Relaxed surfaces of Ba3LaV3O12 (Cm)

Miller indices refer to the conventional cell with roughly a = 22.2 Å, b = 5.8 Å, c = 9.7 Å, beta = 94.4°. A slab's termination, or an adsorbate's site, needn't be the most stable one. Unless it was free, the lattice is the bulk crystal's, which may come from another functional.

A (010) slab (24 Ba, 8 La, 96 O and 24 V atoms), relaxed in r2SCAN+rVV10 with the first 64 atoms held:
152
Lattice="9.4899 0 0 -1.2357 21.7015 0 0 0 27.1096" pbc="T T F"
Ba 6.087 1.232 12.147
O 1.941 1.868 12.147
V 3.166 3.047 12.147
O 6.532 4.053 12.147
Ba -0.213 4.206 12.147
O 2.473 4.597 12.147
V 5.862 5.608 12.147
O 7.047 6.792 12.147
La 2.716 6.926 12.147
Ba 8.845 8.563 12.147
O 4.515 8.68 12.147
V 5.65 10.006 12.147
O -0.366 11.294 12.147
O 4.956 11.562 12.147
Ba 2.276 11.663 12.147
V 8.433 12.881 12.147
O 0.196 13.982 12.147
La 5.218 14.69 12.147
O 7.279 16.157 12.147
V -0.939 17.349 12.147
O 2.418 18.39 12.147
Ba 5.095 18.722 12.147
O 7.837 18.897 12.147
V 1.826 19.986 12.147
O 3.149 21.04 12.147
Ba 8.254 21.688 12.147
O 4.184 2.772 13.508
O 4.881 5.724 13.549
O 0.617 6.435 13.529
O 6.671 9.909 13.508
O 7.455 13.092 13.534
O 0.869 20.267 13.542
O 8.073 2.241 13.575
O 1.487 9.417 13.568
O 3.567 13.623 13.601
O 4.263 16.575 13.56
O 0 17.285 13.58
O 6.053 20.76 13.602
O 0.252 0.443 14.962
O 5.574 0.711 14.962
Ba 2.893 0.813 14.962
V 9.051 2.03 14.962
O 0.814 3.131 14.962
La 5.836 3.839 14.962
O 7.897 5.306 14.962
V -0.322 6.499 14.962
O 3.036 7.54 14.962
Ba 5.713 7.872 14.962
O 8.455 8.046 14.962
V 2.444 9.136 14.962
O 3.767 10.19 14.962
Ba 8.871 10.838 14.962
Ba 5.469 12.082 14.962
O 1.323 12.719 14.962
V 2.548 13.898 14.962
O 5.914 14.904 14.962
Ba -0.831 15.057 14.962
O 1.855 15.448 14.962
V 5.244 16.459 14.962
O 6.429 17.643 14.962
La 2.098 17.777 14.962
Ba 8.227 19.414 14.962
O 3.897 19.53 14.962
V 5.032 20.856 14.962
O 1.607 9.31 8.042
O 3.22 13.238 8.032
O 5.831 20.436 8.008
O 8.019 2.583 8.1
O 0.392 6.189 8.057
O 4.142 16.892 8.144
O 5.89 14.744 9.051
O 1.723 15.431 9.123
V 5.386 16.361 9.129
O 6.821 17.267 9.089
O 0.27 0.359 9.187
V 9.164 1.986 9.22
O 4.081 9.925 9.212
Ba -0.287 10.535 9.153
Ba 7.97 19.525 9.229
O 5.547 0.78 9.31
Ba 5.266 12.152 9.328
V 2.366 13.807 9.314
V 4.911 20.843 9.31
O 1.043 2.899 9.412
V 9.059 6.488 9.391
O 8.34 8.084 9.36
V 2.59 9.067 9.366
La 6.417 3.475 9.522
Ba 5.72 7.782 9.52
Ba 2.895 0.83 9.575
O 7.672 5.328 9.581
O 1.005 12.804 9.579
Ba 8.608 15.073 9.607
O 3.653 19.648 9.587
O 3.056 7.473 9.772
La 2.478 17.518 9.823
O 6.035 20.724 10.636
O 8.168 2.202 10.665
O 1.585 9.618 10.678
O 3.504 13.645 10.657
O 4.542 16.54 10.701
O 0.007 17.269 10.695
O 4.18 2.75 10.787
O 4.875 5.718 10.78
O 0.557 6.476 10.841
O 6.648 9.919 10.762
O 7.374 13.148 10.794
O 0.831 20.288 10.769
O 7.992 2.298 16.315
O 1.448 9.438 16.34
O 3.562 13.601 16.323
O 4.257 16.569 16.33
O -0.061 17.327 16.269
O 6.03 20.77 16.348
O 5.16 5.689 16.409
O 0.625 6.418 16.414
O 7.551 13.053 16.444
O 0.967 20.469 16.431
O 4.122 2.794 16.453
O 6.653 9.874 16.473
La 3.096 6.668 17.287
O 2.439 18.324 17.338
O 1.623 1.953 17.53
Ba 9.226 4.222 17.503
O 4.271 8.797 17.522
Ba 2.277 11.681 17.534
O 7.054 16.178 17.528
La 5.799 14.325 17.587
Ba 5.102 18.633 17.59
O 0.425 13.749 17.697
V 8.441 17.339 17.719
O 7.722 18.934 17.75
V 1.972 19.918 17.743
Ba 5.884 1.302 17.781
V 2.984 2.957 17.796
V 5.528 9.992 17.8
O 4.929 11.631 17.799
Ba 8.587 8.675 17.881
O -0.348 11.21 17.922
V 8.546 12.836 17.889
O 3.463 20.776 17.898
O 2.341 4.58 17.987
V 6.004 5.51 17.98
O 7.439 6.416 18.02
Ba -0.905 21.386 17.956
O 6.508 3.893 18.058
O 4.76 6.041 18.965
O 7.401 13.434 19.009
O 3.837 2.388 19.077
O 6.449 9.585 19.102
O -0.226 17.04 19.052
O 0.989 20.16 19.068

A (010) slab (36 Ba, 12 La, 144 O and 36 V atoms), relaxed in r2SCAN+rVV10 with the first 88 atoms held:
228
Lattice="9.4899 0 0 -1.2357 21.7015 0 0 0 32.739" pbc="T T F"
O 4.184 2.772 13.508
O 4.881 5.724 13.549
O 0.617 6.435 13.529
O 6.671 9.909 13.508
O 7.455 13.092 13.534
O 0.869 20.267 13.542
O 8.073 2.241 13.575
O 1.487 9.417 13.568
O 3.567 13.623 13.601
O 4.263 16.575 13.56
O 0 17.285 13.58
O 6.053 20.76 13.602
O 0.252 0.443 14.962
O 5.574 0.711 14.962
Ba 2.893 0.813 14.962
V 9.051 2.03 14.962
O 0.814 3.131 14.962
La 5.836 3.839 14.962
O 7.897 5.306 14.962
V -0.322 6.499 14.962
O 3.036 7.54 14.962
Ba 5.713 7.872 14.962
O 8.455 8.046 14.962
V 2.444 9.136 14.962
O 3.767 10.19 14.962
Ba 8.871 10.838 14.962
Ba 5.469 12.082 14.962
O 1.323 12.719 14.962
V 2.548 13.898 14.962
O 5.914 14.904 14.962
Ba -0.831 15.057 14.962
O 1.855 15.448 14.962
V 5.244 16.459 14.962
O 6.429 17.643 14.962
La 2.098 17.777 14.962
Ba 8.227 19.414 14.962
O 3.897 19.53 14.962
V 5.032 20.856 14.962
O 8.073 2.241 16.349
O 3.567 13.623 16.323
O 0 17.285 16.344
O 6.053 20.76 16.323
O 4.184 2.772 16.416
O 4.881 5.724 16.375
O 0.617 6.435 16.395
O 1.487 9.417 16.356
O 6.671 9.909 16.416
O 7.455 13.092 16.39
O 4.263 16.575 16.364
O 0.869 20.267 16.383
Ba 6.087 1.232 17.777
O 1.941 1.868 17.777
V 3.166 3.047 17.777
O 6.532 4.053 17.777
Ba -0.213 4.206 17.777
O 2.473 4.597 17.777
V 5.862 5.608 17.777
O 7.047 6.792 17.777
La 2.716 6.926 17.777
Ba 8.845 8.563 17.777
O 4.515 8.68 17.777
V 5.65 10.006 17.777
O -0.366 11.294 17.777
O 4.956 11.562 17.777
Ba 2.276 11.663 17.777
V 8.433 12.881 17.777
O 0.196 13.982 17.777
La 5.218 14.69 17.777
O 7.279 16.157 17.777
V -0.939 17.349 17.777
O 2.418 18.39 17.777
Ba 5.095 18.722 17.777
O 7.837 18.897 17.777
V 1.826 19.986 17.777
O 3.149 21.04 17.777
Ba 8.254 21.688 17.777
O 4.184 2.772 19.138
O 6.671 9.909 19.137
O 8.073 2.241 19.205
O 4.881 5.724 19.179
O 0.617 6.435 19.159
O 1.487 9.417 19.197
O 7.455 13.092 19.164
O 3.567 13.623 19.23
O 4.263 16.575 19.19
O 0 17.285 19.21
O 0.869 20.267 19.171
O 6.053 20.76 19.231
O 0.356 6.153 8.013
O 1.601 9.34 7.981
O 3.149 13.255 8.025
O 5.815 20.413 8.035
O 8.072 2.58 8.117
O 4.136 16.973 8.194
O 5.859 14.764 8.98
O 4.128 9.902 9.057
Ba -0.282 10.54 9.135
O 1.719 15.464 9.147
V 5.386 16.381 9.14
O 6.833 17.272 9.115
O 0.304 0.352 9.208
V 9.222 1.987 9.235
Ba 7.978 19.532 9.205
O 5.604 0.807 9.331
O 8.37 8.074 9.348
V 2.62 9.097 9.275
Ba 5.214 12.162 9.255
V 2.317 13.83 9.319
V 4.915 20.852 9.342
O 1.107 2.89 9.415
V 9.055 6.465 9.362
La 6.453 3.42 9.545
Ba 5.752 7.786 9.533
Ba 2.946 0.778 9.614
O 7.656 5.343 9.585
O 0.929 12.857 9.578
Ba 8.588 15.103 9.623
O 3.6 19.728 9.63
O 3.066 7.487 9.671
La 2.505 17.546 9.9
O 1.662 9.669 10.615
O 8.226 2.195 10.683
O 6.687 9.976 10.71
O 3.466 13.643 10.653
O 4.575 16.518 10.732
O 0.064 17.306 10.68
O 6.035 20.712 10.669
O 4.217 2.747 10.78
O 4.834 5.723 10.8
O 0.585 6.45 10.803
O 7.212 13.214 10.813
O 0.801 20.237 10.768
La 2.726 6.885 11.96
Ba 9.468 0.021 12.127
O 1.992 1.802 12.14
V 3.189 3.025 12.13
O 2.46 4.548 12.137
V 5.856 5.584 12.147
Ba 8.875 8.544 12.12
O 4.579 8.748 12.079
V 5.69 10.06 12.102
O -0.429 11.311 12.099
O 4.946 11.612 12.101
V 8.338 12.872 12.1
O 0.053 14.032 12.111
La 5.221 14.588 12.106
O 7.351 16.201 12.085
V -0.892 17.393 12.12
O 7.869 18.933 12.116
V 1.801 20.028 12.15
Ba 6.104 1.198 12.208
O 6.558 4.01 12.154
Ba -0.174 4.235 12.199
O 6.978 6.836 12.159
Ba 2.217 11.705 12.215
O 2.501 18.436 12.236
Ba 5.207 18.693 12.245
O 2.975 21.232 12.155
Ba 2.835 0.854 20.524
O 3.119 7.585 20.503
Ba 5.825 7.843 20.494
Ba 5.487 12.049 20.531
Ba -0.792 15.086 20.54
O 0.189 0.46 20.64
O 5.564 0.761 20.638
V 8.956 2.022 20.639
O 0.671 3.181 20.628
La 5.839 3.737 20.633
V -0.274 6.542 20.619
O 8.487 8.083 20.623
V 2.419 9.177 20.589
O 3.593 10.381 20.584
Ba 8.85 10.872 20.612
O 1.374 12.653 20.599
V 2.571 13.876 20.609
O 5.94 14.86 20.585
O 1.843 15.398 20.602
V 5.238 16.435 20.592
O 6.36 17.687 20.58
Ba 8.258 19.394 20.619
V 5.072 20.911 20.637
O 7.969 5.351 20.654
O 3.961 19.598 20.66
La 2.108 17.735 20.779
O 7.83 2.364 21.926
O 4.216 16.574 21.938
O -0.033 17.301 21.936
O 5.193 5.668 22.007
O 1.419 9.386 21.971
O 3.6 13.598 21.959
O 6.069 20.827 22.029
O 4.084 2.793 22.086
O 0.682 6.455 22.059
O 6.653 9.861 22.07
O 7.609 13.045 22.056
O 1.045 20.52 22.124
La 3.123 6.695 22.839
Ba 9.206 4.252 23.116
O 4.218 8.878 23.109
Ba 2.328 11.629 23.125
O 2.448 18.337 23.068
O 1.546 2.007 23.161
La 5.835 14.27 23.194
O 7.038 16.193 23.154
Ba 5.134 18.636 23.206
O 0.489 13.74 23.324
V 2.935 2.979 23.42
V 5.533 10.002 23.397
O 4.986 11.657 23.408
V 8.437 17.316 23.377
O 7.753 18.924 23.391
Ba 5.832 1.311 23.484
Ba 8.596 8.681 23.534
O -0.314 11.202 23.531
V 8.604 12.838 23.504
V 2.002 19.948 23.464
O 2.337 4.613 23.592
V 6.004 5.53 23.599
O 7.451 6.421 23.624
Ba -0.9 21.391 23.604
O 3.51 20.752 23.682
O 6.477 3.914 23.759
O 4.754 6.122 24.544
O 7.454 13.43 24.622
O 3.767 2.404 24.714
O 6.433 9.562 24.704
O -0.262 17.004 24.726
O 0.983 20.19 24.758
